Relaxed surfaces of CoGaAl (Pnma)

Miller indices refer to the conventional cell with roughly a = 7.9 Å, b = 4.0 Å, c = 5.7 Å. A slab's termination, or an adsorbate's site, needn't be the most stable one. Unless it was free, the lattice is the bulk crystal's, which may come from another functional.

A (101) slab (8 Al, 8 Co and 8 Ga atoms), relaxed in RPBE:
24
Lattice="4.0907 0 0 0 9.7672 0 0 0 22.2748" pbc="T T F"
Ga 1.023 8.595 7.078
Al 1.023 3.833 7.153
Ga 3.068 1.603 8.174
Al 3.068 6.461 8.227
Co 3.068 8.931 8.24
Co 3.068 4.048 8.269
Al 1.023 0.229 9.368
Co 1.023 2.632 9.372
Co 1.023 7.511 9.36
Ga 1.023 5.109 9.479
Al 3.068 3.236 10.568
Ga 3.068 8.205 10.565
Ga 1.023 1.935 11.71
Al 1.023 6.903 11.707
Ga 3.068 5.031 12.795
Al 3.068 0.143 12.907
Co 3.068 2.628 12.915
Co 3.068 7.508 12.903
Co 1.023 1.209 14.034
Al 1.023 3.678 14.048
Co 1.023 6.091 14.006
Ga 1.023 8.536 14.101
Al 3.068 6.307 15.122
Ga 3.068 1.545 15.197

A (101) slab with O added as an adsorbate (16 Al, 16 Co, 16 Ga and 1 O atoms), relaxed in RPBE with the first 24 atoms held:
49
Lattice="8.1814 0 0 0 9.7672 0 0 0 22.2748" pbc="T T F"
Ga 1.023 8.595 5.828
Ga 5.113 8.595 5.828
Al 1.023 3.833 5.903
Al 5.113 3.833 5.903
Ga 3.068 1.603 6.924
Ga 7.159 1.603 6.924
Co 3.068 4.048 7.019
Co 7.159 4.048 7.019
Al 3.068 6.461 6.977
Al 7.159 6.461 6.977
Co 3.068 8.931 6.99
Co 7.159 8.931 6.99
Al 1.023 0.229 8.118
Al 5.113 0.229 8.118
Co 1.023 2.632 8.122
Co 5.113 2.632 8.122
Co 1.023 7.511 8.11
Co 5.113 7.511 8.11
Ga 1.023 5.109 8.229
Ga 5.113 5.109 8.229
Al 3.068 3.236 9.318
Al 7.159 3.236 9.318
Ga 3.068 8.205 9.315
Ga 7.159 8.205 9.315
Al 5.109 6.91 10.45
Ga 1.026 1.934 10.457
Ga 5.137 1.943 10.464
Al 1.016 6.901 10.458
Ga 3.097 5.042 11.36
Al 3.063 0.139 11.638
Al 7.149 0.166 11.642
Co 7.15 7.527 11.633
Co 3.067 2.64 11.653
Co 7.204 2.659 11.706
Ga 7.156 5.03 11.666
Co 3.041 7.476 11.709
Co 5.074 6.082 12.737
Co 1.026 1.215 12.786
Co 5.112 1.213 12.777
Al 5.089 3.669 12.778
Co 0.894 6.16 12.784
Ga 5.09 8.547 12.821
Ga 1.022 8.569 12.853
Al 1.152 3.638 12.96
Ga 3.081 1.512 13.944
Al 3.083 6.003 13.86
Al 7.024 6.584 13.885
Ga 7.151 1.533 13.954
O 1.719 4.879 14.192

A (101) slab with O added as an adsorbate (16 Al, 16 Co, 16 Ga and 1 O atoms), relaxed in RPBE with the first 24 atoms held:
49
Lattice="8.1814 0 0 0 9.7672 0 0 0 22.2748" pbc="T T F"
Ga 1.023 8.595 5.828
Ga 5.113 8.595 5.828
Al 1.023 3.833 5.903
Al 5.113 3.833 5.903
Ga 3.068 1.603 6.924
Ga 7.159 1.603 6.924
Co 3.068 4.048 7.019
Co 7.159 4.048 7.019
Al 3.068 6.461 6.977
Al 7.159 6.461 6.977
Co 3.068 8.931 6.99
Co 7.159 8.931 6.99
Al 1.023 0.229 8.118
Al 5.113 0.229 8.118
Co 1.023 2.632 8.122
Co 5.113 2.632 8.122
Co 1.023 7.511 8.11
Co 5.113 7.511 8.11
Ga 1.023 5.109 8.229
Ga 5.113 5.109 8.229
Al 3.068 3.236 9.318
Al 7.159 3.236 9.318
Ga 3.068 8.205 9.315
Ga 7.159 8.205 9.315
Ga 1.01 1.923 10.446
Al 1.039 6.921 10.423
Ga 5.088 1.908 10.458
Al 5.129 6.88 10.461
Ga 7.224 5.025 11.396
Ga 2.988 5.016 11.521
Al 3.109 0.143 11.636
Co 7.149 2.603 11.613
Co 3.015 2.636 11.695
Co 3.095 7.487 11.657
Co 7.183 7.47 11.731
Al 7.174 0.124 11.807
Co 1.035 1.212 12.738
Al 5.051 3.668 12.726
Co 0.986 6.092 12.674
Co 5.148 1.229 12.791
Co 5.215 6.054 12.776
Ga 1.075 8.534 12.851
Ga 5.108 8.524 12.855
Al 0.967 3.672 13.145
Al 3.085 6.272 13.829
Ga 3.08 1.483 13.96
Ga 7.171 1.877 14.02
Al 7.189 5.335 14.001
O 7.885 3.744 14.594
